Relaxed surfaces of Ni2GaO4 (Fd-3m)

Miller indices refer to the conventional cell with roughly a = 8.2 Å. A slab's termination, or an adsorbate's site, needn't be the most stable one. Unless it was free, the lattice is the bulk crystal's, which may come from another functional.

A (311) slab (10 Ga, 20 Ni and 40 O atoms, net moment 30.5 μB), relaxed in r2SCAN with the first 23 atoms held:
70
Lattice="5.7918 0 0 -2.8959 9.6046 0 0 0 25.7622" pbc="T T F"
Ga 1.448 8.295 11.003
O -1.448 6.5 11.226
O 1.448 6.452 11.329
O 0.08 1.722 11.363
O 2.815 1.722 11.363
Ni 1.448 3.056 11.929
O 0.08 4.39 12.495
O 2.815 4.39 12.495
O -1.448 9.265 12.53
O 1.448 9.217 12.632
Ga -1.448 7.422 12.855
Ni 0 0.873 13.164
Ni 2.896 0.873 13.164
Ni 1.448 5.675 13.164
Ga 4.344 3.929 13.473
O 1.448 2.134 13.696
O 4.344 2.086 13.799
O 0.08 6.961 13.833
O 2.815 6.961 13.833
Ni 1.448 8.295 14.399
O 2.976 0.024 14.965
O 5.711 0.024 14.965
O 1.448 4.899 14.999
Ni 4.344 2.358 7.272
O -0.047 3.551 7.443
O 2.943 3.551 7.443
O 1.448 8.512 7.558
O -1.448 8.442 7.859
Ni 4.344 4.771 8.171
Ga 1.448 6.846 8.23
Ni -2.891 9.587 8.249
Ni -0.005 9.587 8.249
Ga 1.448 3.12 8.432
O 1.448 1.234 8.704
O 4.344 1.208 8.754
O -0.094 6.121 8.801
O 2.99 6.121 8.801
Ni -1.448 7.443 9.462
O 4.344 4.009 10.029
O 1.448 3.973 10.116
O -0.063 8.751 10.05
O 2.959 8.751 10.05
Ga 4.344 2.194 10.423
Ni 1.448 0.443 10.67
Ni -0.001 5.225 10.667
Ni 2.897 5.225 10.667
O -1.448 4.86 15.147
Ga 1.448 3.058 15.279
Ni 4.344 1.309 15.64
Ni -0.01 6.128 15.655
Ni 2.906 6.128 15.655
Ga -1.448 9.2 15.976
O 1.448 7.374 16.126
O -0.076 2.614 16.253
O 2.971 2.614 16.253
O -1.448 7.352 16.259
Ni 4.344 3.909 16.904
O 4.344 0.509 17.578
O 1.448 0.602 17.555
O -0.135 5.306 17.573
O 3.031 5.306 17.573
Ga 1.448 8.175 17.882
Ni 0.009 1.713 18.022
Ni 2.887 1.713 18.022
Ga 1.448 4.592 18.11
Ni -1.448 6.727 18.148
O 4.344 2.784 18.491
O 1.448 2.858 18.64
O -0.091 7.744 18.751
O 2.986 7.744 18.751

A (100) slab (6 Ga, 12 Ni and 24 O atoms, net moment 18 μB), relaxed in r2SCAN with the first 14 atoms held:
42
Lattice="5.7918 0 0 0 5.7918 0 0 0 25.2993" pbc="T T F"
Ga 1.448 2.896 11.085
Ni 0 0 12.109
Ni 2.896 0 12.109
O 4.344 1.368 12.052
O 4.344 4.424 12.052
O 1.448 1.368 12.166
O 1.448 4.424 12.166
Ga 4.344 2.896 13.133
O 0.08 0 14.1
O 2.815 0 14.1
Ni 1.448 1.448 14.157
O 0.08 2.896 14.214
O 2.815 2.896 14.214
Ni 1.448 4.344 14.157
O 1.448 1.574 7.748
O 4.344 1.704 7.701
O 4.344 4.088 7.701
O 1.448 4.218 7.748
Ni 0.074 2.896 7.92
Ni 2.822 2.896 7.92
Ga 4.344 0 8.164
Ga 1.448 0 8.727
O 3.045 0 9.678
O 5.643 0 9.678
O 2.913 2.896 9.957
O 5.775 2.896 9.957
Ni 4.344 1.572 10.113
Ni 4.344 4.22 10.113
Ga 4.344 0 15.096
O 4.344 1.56 16.095
O 4.344 4.231 16.095
O 1.448 1.546 16.197
Ni 2.907 2.896 16.156
Ni 5.781 2.896 16.156
O 1.448 4.246 16.197
Ga 1.448 0 17.291
O 3.141 2.896 17.999
O 5.547 2.896 17.999
Ni 4.344 1.438 18.072
Ni 4.344 4.353 18.072
O 3.096 0 18.203
O 5.592 0 18.203

A (110) slab (8 Ga, 16 Ni and 32 O atoms, net moment 24 μB), relaxed in r2SCAN with the first 28 atoms held:
56
Lattice="5.7918 0 0 0 8.1908 0 0 0 24.1961" pbc="T T F"
Ni 0 0 9.886
Ni 2.896 0 9.886
O 0.08 1.991 9.886
O 2.815 1.991 9.886
Ga 4.344 3.072 9.886
Ga 1.448 5.119 9.886
O 2.976 6.2 9.886
O 5.711 6.2 9.886
O 1.448 0.057 11.253
Ni 1.448 2.048 11.334
Ni 4.344 6.143 11.334
O 4.344 8.134 11.253
O 1.448 4.039 11.414
O 4.344 4.152 11.414
Ga 4.344 1.024 12.782
O 0.08 2.105 12.782
O 2.815 2.105 12.782
Ni 0 4.095 12.782
Ni 2.896 4.095 12.782
O 2.976 6.086 12.782
O 5.711 6.086 12.782
Ga 1.448 7.167 12.782
O 1.448 4.039 14.149
O 4.344 4.152 14.149
Ni 1.448 2.048 14.23
Ni 4.344 6.143 14.23
O 1.448 0.057 14.31
O 4.344 8.134 14.31
O 0.07 2.182 6.894
O 2.826 2.182 6.894
O 2.966 6.009 6.894
O 5.722 6.009 6.894
Ni 0 4.095 7.055
Ni 2.896 4.095 7.055
Ga 4.344 1.361 7.336
Ga 1.448 6.829 7.336
Ni 1.448 2.045 8.335
Ni 4.344 6.146 8.335
O 1.448 4.065 8.365
O 4.344 4.126 8.365
O 1.448 0.03 8.488
O 4.344 8.16 8.488
Ni 0 0 15.655
Ni 2.896 0 15.655
O 0.02 2.037 15.696
O 2.876 2.037 15.696
O 2.916 6.153 15.696
O 5.772 6.153 15.696
Ga 4.344 3.202 15.776
Ga 1.448 4.989 15.776
O 1.448 0.259 16.873
Ni 1.448 2.117 16.917
Ni 4.344 6.074 16.917
O 4.344 7.931 16.873
O 1.448 3.841 17.178
O 4.344 4.349 17.178

A (110) slab (8 Ga, 16 Ni and 32 O atoms, net moment 24 μB), relaxed in r2SCAN:
56
Lattice="5.7918 0 0 0 8.1908 0 0 0 25.7244" pbc="T T F"
O 1.448 0.082 7.094
Ni 1.448 1.89 7.185
O 1.448 4.003 7.367
O 0.028 2.24 8.464
O 2.868 2.24 8.464
Ga 1.448 7.109 8.467
Ni 0.069 4.14 8.574
Ni 2.826 4.14 8.574
O 2.945 5.968 8.573
O 5.742 5.968 8.573
Ga 4.344 1.3 8.857
O 4.344 4.076 9.769
Ni 4.344 6.125 9.885
Ni 1.448 2.046 9.991
O 1.448 4.004 10.009
O 4.344 8.126 9.972
O 1.448 0.022 10.067
O 0.038 1.973 11.414
O 2.858 1.973 11.414
Ga 4.344 3.085 11.425
O 3.007 6.194 11.354
O 5.681 6.194 11.354
Ni 0.006 8.175 11.406
Ni 2.89 8.175 11.406
Ga 1.448 5.167 11.46
O 4.344 8.15 12.744
O 1.448 0.06 12.816
Ni 1.448 2.045 12.859
O 4.344 4.156 12.909
Ni 4.344 6.14 12.866
O 1.448 4.054 12.98
Ga 4.344 1.071 14.265
Ni 2.902 4.079 14.318
Ni 5.786 4.079 14.318
O 2.934 6.069 14.31
O 5.754 6.069 14.31
Ga 1.448 7.181 14.299
O 0.111 2.099 14.371
O 2.785 2.099 14.371
O 4.344 4.118 15.657
Ni 4.344 6.141 15.733
O 4.344 8.099 15.716
Ni 1.448 2.03 15.839
O 1.448 4.03 15.753
O 1.448 8.172 15.955
Ga 1.448 5.395 16.868
Ni 2.965 0.045 17.15
Ni 5.722 0.045 17.15
O 0.05 1.873 17.151
O 2.846 1.873 17.151
Ga 4.344 3.013 17.257
O 2.924 6.336 17.261
O 5.764 6.336 17.261
O 4.344 8.098 18.357
Ni 4.344 5.985 18.539
O 4.344 4.177 18.631

A (100) slab with CO added as an adsorbate (1 C, 4 Ga, 8 Ni and 17 O atoms, net moment 10 μB), relaxed in RPBE with the first 14 atoms held:
30
Lattice="5.9147 0 0 0 5.9147 0 0 0 21.3609" pbc="T T F"
O 0.187 2.957 5.745
O 2.778 2.957 5.745
O 2.7 -0.001 5.946
Ni 1.484 1.478 5.86
Ni 1.484 4.436 5.861
O 0.273 5.914 5.934
Ga 4.439 2.959 6.732
O 1.479 1.391 7.831
O 1.479 4.523 7.831
Ni 0 0 7.893
Ni 2.957 0 7.893
O 4.436 1.391 7.955
O 4.436 4.523 7.955
Ga 1.479 2.957 8.939
O 5.853 0.014 9.926
O 3.087 5.894 9.915
Ni 4.451 1.498 9.989
O 5.824 2.955 10.019
Ni 4.424 4.367 9.951
O 2.95 2.924 10.187
Ga 1.564 0.138 10.957
Ni 0.016 2.905 12.014
O 1.479 1.667 12.106
O 4.3 4.118 12.094
Ni 2.822 2.926 12.153
O 4.616 1.428 12.284
O 0.963 4.847 12.349
Ga 5.213 5.675 12.455
C 2.707 3.013 13.924
O 2.635 3.054 15.072

A (100) slab with CO added as an adsorbate (1 C, 4 Ga, 8 Ni and 17 O atoms, net moment 10.1 μB), relaxed in RPBE with the first 14 atoms held:
30
Lattice="5.9147 0 0 0 5.9147 0 0 0 21.3609" pbc="T T F"
Ga 5.121 5.64 6.307
O 4.551 1.43 6.448
O 0.895 4.75 6.442
O 4.241 4.091 6.629
O 1.449 1.53 6.707
Ni 2.908 2.674 6.803
Ni 0.031 2.888 6.795
Ga 1.479 0 7.831
O 3.045 2.957 8.815
O 5.827 2.957 8.815
O 3.045 0 8.939
O 5.827 0 8.939
Ni 4.436 1.479 8.877
Ni 4.436 4.436 8.877
Ga 1.467 2.951 9.88
O 1.423 1.359 10.942
O 1.434 4.549 10.947
O 4.481 1.343 11.011
O 4.493 4.562 11.034
Ni 0.002 5.913 10.958
Ni 2.95 5.907 10.996
Ga 4.544 2.944 12.163
O 2.618 0.002 12.894
Ni 1.584 1.54 12.933
Ni 1.598 4.348 12.942
O 0.231 2.934 13.143
O 2.933 2.929 13.145
O 5.394 5.823 15.699
C 4.327 5.566 16.117
O 3.262 5.31 16.541
